Relaxed point defects in SeS3Cd4 (I-42m)

Each is one defect in a periodic cell, named by the atoms that it adds and removes. Nearby atoms may have rearranged, and its site needn't be the most stable one. Unless it was free, the lattice is the bulk crystal's, which may come from another functional.

Cl in place of one S atom (Cd24ClS17Se6, charge -1), loosely relaxed in r2SCAN:
48
Lattice="2.9707 -8.912 -5.9383 2.9707 8.912 -5.9383 8.912 -2.9707 5.9383" pbc="T T T"
S 5.918 -3.165 -9.064
Cd 7.581 -1.715 -7.862
Cd 4.183 1.644 -7.873
Cd 4.459 -4.402 -7.353
Cl 5.753 -0.168 -7.045
S 5.918 -5.899 -5.878
Se 14.818 -2.975 -5.911
Se 8.818 -2.917 -5.939
Se 2.976 2.832 -5.919
S 5.946 5.924 -5.947
Se 3.21 -2.691 -5.793
Se 8.665 2.68 -5.734
Cd 10.375 -1.311 -4.527
Cd 4.592 4.352 -4.493
Cd 4.465 -7.385 -4.406
Cd 13.315 -4.508 -4.371
Cd 7.369 -4.488 -4.339
Cd 5.015 -0.963 -4.211
Cd 6.962 0.94 -4.177
S 6.035 -8.897 -3.064
S 2.946 -5.844 -3.059
S 11.669 -3.014 -3.13
S 11.869 2.957 -2.965
S 8.917 5.937 -2.964
S 8.902 -5.942 -2.887
S 2.919 0.034 -2.881
S 5.964 3.029 -2.868
S 5.936 -3.073 -2.835
S 9.026 -0.039 -2.841
Cd 10.352 -10.336 -1.525
Cd 7.533 -1.605 -1.503
Cd 1.506 -1.531 -1.514
Cd 4.374 1.594 -1.503
Cd 7.473 4.462 -1.451
Cd 7.375 -7.415 -1.442
Cd 4.448 -4.548 -1.419
Cd 10.394 -4.436 -1.419
Cd 10.411 1.53 -1.436
Se 5.986 0.024 -0.053
S 8.966 -8.815 -0.012
S 8.904 2.966 0.031
S 8.858 -3.075 0.106
Cd 10.466 -7.256 1.407
Cd 4.495 -1.536 1.436
Cd 7.31 -4.584 1.495
Cd 10.29 -1.587 1.595
Cd 7.434 1.535 1.561
S 8.919 0.053 3.019

Cl in place of one S atom (Cd64ClS47Se16, charge +1), relaxed in r2SCAN:
128
Lattice="0 -11.8827 -11.8766 -11.8827 0 -11.8766 11.8827 0 -11.8766" pbc="T T T"
Cd -1.586 -10.577 -31.073
Se 2.978 -8.94 -29.687
Cd -4.504 -10.439 -28.163
Cd 1.438 -10.438 -28.136
Cd -1.439 -7.381 -28.138
S -2.969 -11.879 -26.727
S 0 -8.91 -26.714
Cd -7.456 -10.354 -25.283
Cd -1.532 -10.357 -25.264
Cd 4.41 -10.351 -25.268
Cd -4.41 -7.469 -25.268
Cd 1.532 -7.463 -25.265
Cd -1.527 -4.415 -25.27
Se -5.944 -11.88 -23.752
Se 0.003 -11.88 -23.755
S -2.97 -8.91 -23.754
S 2.971 -8.911 -23.755
S 8.906 -8.931 -23.759
Se -0.002 -5.94 -23.755
Cd -10.222 -10.493 -22.364
Cd -4.404 -10.357 -22.235
Cd 1.528 -10.35 -22.23
Cd 7.436 -10.353 -22.232
Cd -7.434 -7.468 -22.231
Cd -1.526 -7.47 -22.229
Cd 4.405 -7.464 -22.236
Cd -4.41 -4.417 -22.23
Cd 1.531 -4.42 -22.237
Cd -1.528 -1.563 -22.229
S -2.969 -11.881 -20.785
S 2.972 -11.88 -20.786
S -5.93 -8.911 -20.783
S 0.001 -8.911 -20.785
S 5.932 -8.911 -20.786
S -2.971 -5.941 -20.785
S 2.97 -5.94 -20.785
S 8.902 -5.927 -20.762
S 0 -2.98 -20.785
S 5.94 -2.968 -20.777
S 2.978 -0.009 -20.761
Cd -7.35 -10.44 -19.338
Cd -1.441 -10.437 -19.335
Cd 4.492 -10.442 -19.329
Cd -4.49 -7.379 -19.327
Cd 1.441 -7.384 -19.336
Cd 7.349 -7.381 -19.338
Cd -7.366 -4.481 -19.327
Cd -1.447 -4.506 -19.329
Cd 4.494 -4.5 -19.335
Cd -4.511 -1.453 -19.328
Cd 1.442 -1.477 -19.332
Cd -10.29 -7.237 -19.19
S 0 -11.88 -17.816
S 5.946 -11.879 -17.816
Se -2.969 -8.912 -17.814
Se 2.972 -8.908 -17.816
Se 8.907 -8.88 -17.813
S -5.942 -5.941 -17.814
S 0.002 -5.94 -17.816
S 5.939 -5.936 -17.813
S 11.86 -5.928 -17.81
Se -2.968 -2.966 -17.816
Se 2.976 -2.973 -17.809
Se 8.907 -2.964 -17.809
S 0.022 -0.007 -17.81
Cd -4.495 -10.438 -16.296
Cd 1.449 -10.442 -16.301
Cd -7.376 -7.38 -16.285
Cd -1.446 -7.377 -16.301
Cd 4.496 -7.383 -16.296
Cd -10.438 -4.481 -16.279
Cd -4.497 -4.495 -16.29
Cd 1.441 -4.502 -16.295
Cd 7.381 -4.496 -16.291
Cd -1.444 -1.454 -16.279
Cd -7.382 -1.439 -16.291
Cd 4.501 -1.442 -16.29
S 0.002 -8.91 -14.857
S -8.913 -5.94 -14.852
S 2.97 -11.879 -14.842
S -5.943 -8.916 -14.849
S 5.945 -8.905 -14.849
S -2.967 -5.94 -14.841
S 2.973 -5.938 -14.847
S 8.909 -5.938 -14.846
S -5.941 -2.968 -14.846
S 0.007 -2.972 -14.844
S 5.942 -2.969 -14.846
S 2.974 0 -14.845
Cd -1.528 -10.348 -13.429
Cd -4.426 -7.465 -13.408
Cd 1.53 -7.473 -13.428
Cd -7.469 -4.41 -13.397
Cd -1.528 -4.404 -13.401
Cd 4.415 -4.41 -13.397
Cd -10.354 -1.531 -13.401
Cd -4.414 -1.525 -13.396
Cd 1.528 -1.523 -13.392
Cd 7.469 -1.529 -13.398
S 2.979 -8.89 -11.881
Se -5.939 -5.94 -11.878
Se 0.033 -5.933 -11.882
Se 5.945 -5.936 -11.883
S -8.915 -2.966 -11.878
S -2.968 -2.971 -11.878
S 2.976 -2.966 -11.88
S 8.909 -2.972 -11.881
Se 5.94 -0.003 -11.884
Se 11.853 -0.002 -11.881
Cd -1.666 -7.319 -10.494
Cd -4.428 -4.395 -10.361
Cd -7.458 -1.539 -10.36
Cd -1.53 -1.517 -10.361
Cd 4.412 -1.521 -10.354
Cd 1.531 -4.375 -10.349
Cl 0.002 -8.909 -8.908
S 2.984 -5.929 -8.93
S 0.001 -2.957 -8.908
S 5.944 -2.968 -8.915
S 8.903 -0.007 -8.932
Cd -1.443 -4.459 -7.457
Cd -4.494 -1.437 -7.458
Cd 1.448 -1.431 -7.453
Se 2.971 -2.97 -5.939
S -5.939 -0.002 -5.936
Cd -1.441 -1.436 -4.42
S -0.006 -2.964 -2.967
S -2.972 0 -2.971
